Relaxed surfaces of Bi4Lu2Mg2NiCu (R3m)

Miller indices refer to the conventional cell with roughly a = 4.3 Å, c = 43.0 Å. A slab's termination, or an adsorbate's site, needn't be the most stable one. Unless it was free, the lattice is the bulk crystal's, which may come from another functional.

A (01-18) slab (24 Bi, 6 Cu, 12 Lu, 12 Mg and 6 Ni atoms), relaxed in RPBE with the first 38 atoms held:
60
Lattice="9.0264 0 0 0 17.9939 0 0 0 24.8404" pbc="T T F"
Ni 4.512 15.789 6.823
Cu 9.02 10.997 6.869
Bi 2.285 6.592 7.729
Bi 6.744 6.599 7.747
Bi 2.248 2.19 7.842
Bi 6.78 2.196 7.823
Bi 2.433 11.159 7.917
Bi 6.581 11.16 7.923
Bi 2.137 15.68 7.903
Bi 6.89 15.68 7.903
Mg 4.51 8.617 8.02
Lu 0 4.422 8.119
Lu 4.515 4.377 8.124
Mg 0.006 8.5 8.068
Lu 4.519 0.018 8.165
Lu 9.022 0.084 8.17
Mg 9.025 13.378 8.154
Mg 4.513 13.559 8.183
Cu 2.257 8.88 9.556
Cu 6.77 8.88 9.556
Ni 2.257 13.438 9.598
Ni 6.77 13.438 9.598
Mg 2.257 6.449 11.025
Mg 6.77 6.449 11.025
Bi 0 4.34 11.125
Bi 4.513 4.34 11.125
Lu 2.257 2.147 11.165
Lu 6.77 2.147 11.165
Bi 0 8.941 11.197
Bi 4.513 8.941 11.197
Mg 2.257 11.207 11.209
Mg 6.77 11.207 11.209
Bi 0 13.41 11.177
Bi 4.513 13.41 11.177
Lu 2.257 15.728 11.226
Lu 6.77 15.728 11.226
Bi 0 17.908 11.176
Bi 4.513 17.908 11.176
Cu 0.008 6.582 12.813
Cu 4.504 6.582 12.813
Ni 4.514 11.214 12.791
Ni 9.025 11.215 12.79
Mg 4.536 3.936 14.004
Mg 8.997 3.946 14.008
Lu 0.133 13.568 14.249
Lu 4.649 17.859 14.184
Lu 8.885 17.855 14.185
Mg 0.032 8.967 14.257
Mg 4.482 8.969 14.254
Lu 4.375 13.563 14.251
Bi 6.771 11.26 14.449
Bi 6.77 2.11 14.536
Bi 6.769 6.559 14.501
Bi 2.259 6.797 14.522
Bi 2.252 11.186 14.46
Bi 6.766 15.589 14.533
Bi 2.255 15.812 14.51
Bi 2.251 1.883 14.575
Cu 2.255 4.364 15.39
Ni 6.771 8.9 15.51

A (01-18) slab (24 Bi, 6 Cu, 12 Lu, 12 Mg and 6 Ni atoms), relaxed in RPBE with the first 38 atoms held:
60
Lattice="9.0264 0 0 0 17.9939 0 0 0 24.8404" pbc="T T F"
Ni 6.77 8.884 6.833
Cu 2.257 4.376 6.982
Bi 2.252 1.891 7.775
Bi 6.772 2.099 7.811
Bi 6.767 15.584 7.809
Bi 2.256 15.796 7.832
Bi 6.769 6.554 7.871
Bi 2.259 6.799 7.869
Bi 2.253 11.177 7.883
Bi 6.771 11.243 7.893
Mg 0.037 8.953 8.074
Mg 4.477 8.955 8.076
Lu 4.38 13.547 8.094
Lu 0.129 13.552 8.096
Lu 8.895 17.847 8.156
Lu 4.642 17.852 8.156
Mg 4.554 3.948 8.339
Mg 8.982 3.959 8.335
Cu 0 6.616 9.598
Cu 4.513 6.616 9.598
Ni 0 11.174 9.556
Ni 4.513 11.174 9.556
Bi 0 8.941 11.143
Bi 4.513 8.941 11.143
Mg 2.257 11.207 11.131
Mg 6.77 11.207 11.131
Lu 2.257 15.728 11.115
Lu 6.77 15.728 11.115
Lu 2.257 2.147 11.175
Lu 6.77 2.147 11.175
Bi 0 4.34 11.216
Bi 4.513 4.34 11.216
Bi 0 13.41 11.164
Bi 4.513 13.41 11.164
Bi 0 17.908 11.164
Bi 4.513 17.908 11.164
Mg 2.257 6.449 11.315
Mg 6.77 6.449 11.315
Cu 2.263 8.837 12.748
Ni 6.778 13.442 12.745
Cu 6.764 8.845 12.756
Ni 2.247 13.434 12.752
Lu 4.517 0.01 14.177
Lu 9.022 0.08 14.171
Lu 4.516 4.377 14.216
Lu 9.025 4.414 14.221
Mg 9.023 13.372 14.193
Mg 4.513 13.552 14.157
Mg 0.006 8.497 14.26
Mg 4.509 8.599 14.314
Bi 2.431 11.136 14.408
Bi 6.584 11.141 14.404
Bi 2.135 15.676 14.441
Bi 6.891 15.677 14.442
Bi 2.25 2.186 14.497
Bi 6.776 2.191 14.517
Bi 2.281 6.586 14.611
Bi 6.747 6.593 14.594
Cu 9.02 10.98 15.465
Ni 4.512 15.781 15.518

A (01-18) slab with H added as an adsorbate (24 Bi, 6 Cu, 1 H, 12 Lu, 12 Mg and 6 Ni atoms), relaxed in RPBE with the first 38 atoms held:
61
Lattice="9.0264 0 0 0 17.9939 0 0 0 24.8404" pbc="T T F"
Ni 6.77 8.884 6.833
Cu 2.257 4.376 6.982
Bi 2.252 1.891 7.775
Bi 6.772 2.099 7.811
Bi 6.767 15.584 7.809
Bi 2.256 15.796 7.832
Bi 6.769 6.554 7.871
Bi 2.259 6.799 7.869
Bi 2.253 11.177 7.883
Bi 6.771 11.243 7.893
Mg 0.037 8.953 8.074
Mg 4.477 8.955 8.076
Lu 4.38 13.547 8.094
Lu 0.129 13.552 8.096
Lu 8.895 17.847 8.156
Lu 4.642 17.852 8.156
Mg 4.554 3.948 8.339
Mg 8.982 3.959 8.335
Cu 0 6.616 9.598
Cu 4.513 6.616 9.598
Ni 0 11.174 9.556
Ni 4.513 11.174 9.556
Bi 0 8.941 11.143
Bi 4.513 8.941 11.143
Mg 2.257 11.207 11.131
Mg 6.77 11.207 11.131
Lu 2.257 15.728 11.115
Lu 6.77 15.728 11.115
Lu 2.257 2.147 11.175
Lu 6.77 2.147 11.175
Bi 0 4.34 11.216
Bi 4.513 4.34 11.216
Bi 0 13.41 11.164
Bi 4.513 13.41 11.164
Bi 0 17.908 11.164
Bi 4.513 17.908 11.164
Mg 2.257 6.449 11.315
Mg 6.77 6.449 11.315
Ni 2.255 13.415 12.735
Ni 6.77 13.425 12.724
Cu 2.266 8.843 12.753
Cu 6.762 8.848 12.757
Lu 9.019 0.044 14.167
Lu 4.515 4.378 14.214
Lu 0.002 4.479 14.216
Mg 9.023 13.42 14.197
Mg 4.516 13.618 14.223
Lu 4.519 0.157 14.267
Mg 0.007 8.526 14.267
Mg 4.512 8.668 14.332
Bi 2.426 11.16 14.396
Bi 6.592 11.162 14.385
Bi 2.173 15.643 14.402
Bi 6.857 15.649 14.403
Bi 2.195 2.232 14.476
Bi 6.833 2.24 14.503
Bi 2.304 6.625 14.619
Bi 6.728 6.63 14.599
Cu 9.021 11.012 15.457
Ni 4.513 15.977 15.572
H 4.497 17.394 16.289

A (01-18) slab with H added as an adsorbate (24 Bi, 6 Cu, 1 H, 12 Lu, 12 Mg and 6 Ni atoms), relaxed in RPBE with the first 38 atoms held:
61
Lattice="9.0264 0 0 0 17.9939 0 0 0 24.8404" pbc="T T F"
Ni 4.512 15.789 6.823
Cu 9.02 10.997 6.869
Bi 2.285 6.592 7.729
Bi 6.744 6.599 7.747
Bi 2.248 2.19 7.842
Bi 6.78 2.196 7.823
Bi 2.433 11.159 7.917
Bi 6.581 11.16 7.923
Bi 2.137 15.68 7.903
Bi 6.89 15.68 7.903
Mg 4.51 8.617 8.02
Lu 0 4.422 8.119
Lu 4.515 4.377 8.124
Mg 0.006 8.5 8.068
Lu 4.519 0.018 8.165
Lu 9.022 0.084 8.17
Mg 9.025 13.378 8.154
Mg 4.513 13.559 8.183
Cu 2.257 8.88 9.556
Cu 6.77 8.88 9.556
Ni 2.257 13.438 9.598
Ni 6.77 13.438 9.598
Mg 2.257 6.449 11.025
Mg 6.77 6.449 11.025
Bi 0 4.34 11.125
Bi 4.513 4.34 11.125
Lu 2.257 2.147 11.165
Lu 6.77 2.147 11.165
Bi 0 8.941 11.197
Bi 4.513 8.941 11.197
Mg 2.257 11.207 11.209
Mg 6.77 11.207 11.209
Bi 0 13.41 11.177
Bi 4.513 13.41 11.177
Lu 2.257 15.728 11.226
Lu 6.77 15.728 11.226
Bi 0 17.908 11.176
Bi 4.513 17.908 11.176
Cu 0.067 6.595 12.756
Cu 4.535 6.612 12.838
Ni 4.501 11.21 12.794
Ni 9.016 11.215 12.766
Mg 4.49 3.938 13.994
Mg 8.959 4.005 14.028
Lu 0.119 13.583 14.249
Lu 4.353 13.565 14.247
Lu 4.641 17.876 14.185
Lu 8.847 17.861 14.182
Mg 9.014 8.965 14.292
Mg 4.325 9.026 14.448
Bi 6.768 11.257 14.379
Bi 6.748 2.132 14.531
Bi 6.876 6.585 14.457
Bi 2.263 6.753 14.508
Bi 2.206 11.207 14.459
Bi 6.745 15.584 14.536
Bi 2.241 15.824 14.5
Bi 2.217 1.874 14.567
Cu 2.232 4.337 15.417
Ni 6.588 8.889 15.508
H 5.23 9.236 16.209

A (01-18) slab with H added as an adsorbate (24 Bi, 6 Cu, 1 H, 12 Lu, 12 Mg and 6 Ni atoms), relaxed in RPBE with the first 38 atoms held:
61
Lattice="9.0264 0 0 0 17.9939 0 0 0 24.8404" pbc="T T F"
Ni 6.77 8.884 6.833
Cu 2.257 4.376 6.982
Bi 2.252 1.891 7.775
Bi 6.772 2.099 7.811
Bi 6.767 15.584 7.809
Bi 2.256 15.796 7.832
Bi 6.769 6.554 7.871
Bi 2.259 6.799 7.869
Bi 2.253 11.177 7.883
Bi 6.771 11.243 7.893
Mg 0.037 8.953 8.074
Mg 4.477 8.955 8.076
Lu 4.38 13.547 8.094
Lu 0.129 13.552 8.096
Lu 8.895 17.847 8.156
Lu 4.642 17.852 8.156
Mg 4.554 3.948 8.339
Mg 8.982 3.959 8.335
Cu 0 6.616 9.598
Cu 4.513 6.616 9.598
Ni 0 11.174 9.556
Ni 4.513 11.174 9.556
Bi 0 8.941 11.143
Bi 4.513 8.941 11.143
Mg 2.257 11.207 11.131
Mg 6.77 11.207 11.131
Lu 2.257 15.728 11.115
Lu 6.77 15.728 11.115
Lu 2.257 2.147 11.175
Lu 6.77 2.147 11.175
Bi 0 4.34 11.216
Bi 4.513 4.34 11.216
Bi 0 13.41 11.164
Bi 4.513 13.41 11.164
Bi 0 17.908 11.164
Bi 4.513 17.908 11.164
Mg 2.257 6.449 11.315
Mg 6.77 6.449 11.315
Ni 2.25 13.44 12.729
Ni 6.778 13.448 12.72
Cu 2.234 8.832 12.79
Cu 6.795 8.84 12.795
Lu 9.021 0.041 14.168
Lu 4.519 4.282 14.208
Lu 9.025 4.418 14.226
Mg 9.022 13.184 14.247
Mg 4.516 13.507 14.155
Lu 4.521 17.972 14.177
Mg 4.511 8.711 14.332
Bi 6.599 11.199 14.349
Bi 2.416 11.196 14.353
Bi 2.12 15.631 14.435
Bi 6.908 15.633 14.437
Bi 2.233 2.153 14.497
Bi 6.797 2.159 14.521
Bi 2.364 6.536 14.532
Bi 6.667 6.546 14.516
Mg 0.008 8.292 14.575
Cu 9.019 10.735 15.51
Ni 4.512 15.747 15.494
H 9.021 9.272 16.196

A (01-18) slab with H added as an adsorbate (24 Bi, 6 Cu, 1 H, 12 Lu, 12 Mg and 6 Ni atoms), relaxed in RPBE with the first 38 atoms held:
61
Lattice="9.0264 0 0 0 17.9939 0 0 0 24.8404" pbc="T T F"
Ni 4.512 15.789 6.823
Cu 9.02 10.997 6.869
Bi 2.285 6.592 7.729
Bi 6.744 6.599 7.747
Bi 2.248 2.19 7.842
Bi 6.78 2.196 7.823
Bi 2.433 11.159 7.917
Bi 6.581 11.16 7.923
Bi 2.137 15.68 7.903
Bi 6.89 15.68 7.903
Mg 4.51 8.617 8.02
Lu 0 4.422 8.119
Lu 4.515 4.377 8.124
Mg 0.006 8.5 8.068
Lu 4.519 0.018 8.165
Lu 9.022 0.084 8.17
Mg 9.025 13.378 8.154
Mg 4.513 13.559 8.183
Cu 2.257 8.88 9.556
Cu 6.77 8.88 9.556
Ni 2.257 13.438 9.598
Ni 6.77 13.438 9.598
Mg 2.257 6.449 11.025
Mg 6.77 6.449 11.025
Bi 0 4.34 11.125
Bi 4.513 4.34 11.125
Lu 2.257 2.147 11.165
Lu 6.77 2.147 11.165
Bi 0 8.941 11.197
Bi 4.513 8.941 11.197
Mg 2.257 11.207 11.209
Mg 6.77 11.207 11.209
Bi 0 13.41 11.177
Bi 4.513 13.41 11.177
Lu 2.257 15.728 11.226
Lu 6.77 15.728 11.226
Bi 0 17.908 11.176
Bi 4.513 17.908 11.176
Cu 0.044 6.597 12.815
Cu 4.475 6.599 12.811
Ni 0.013 11.207 12.772
Ni 4.502 11.205 12.771
Mg 4.541 3.877 14.004
Mg 9.01 3.884 14.01
Lu 4.631 17.827 14.185
Lu 8.913 17.823 14.186
Mg 0.062 8.984 14.256
Mg 4.457 8.988 14.257
Lu 0.083 13.529 14.257
Lu 4.432 13.521 14.26
Bi 6.769 6.398 14.442
Bi 6.777 2.06 14.506
Bi 2.263 6.84 14.539
Bi 2.255 11.199 14.467
Bi 6.773 11.198 14.493
Bi 6.77 15.595 14.527
Bi 2.26 15.757 14.494
Bi 2.256 1.883 14.608
Cu 2.267 4.388 15.356
Ni 6.772 8.757 15.493
H 6.76 7.599 16.455
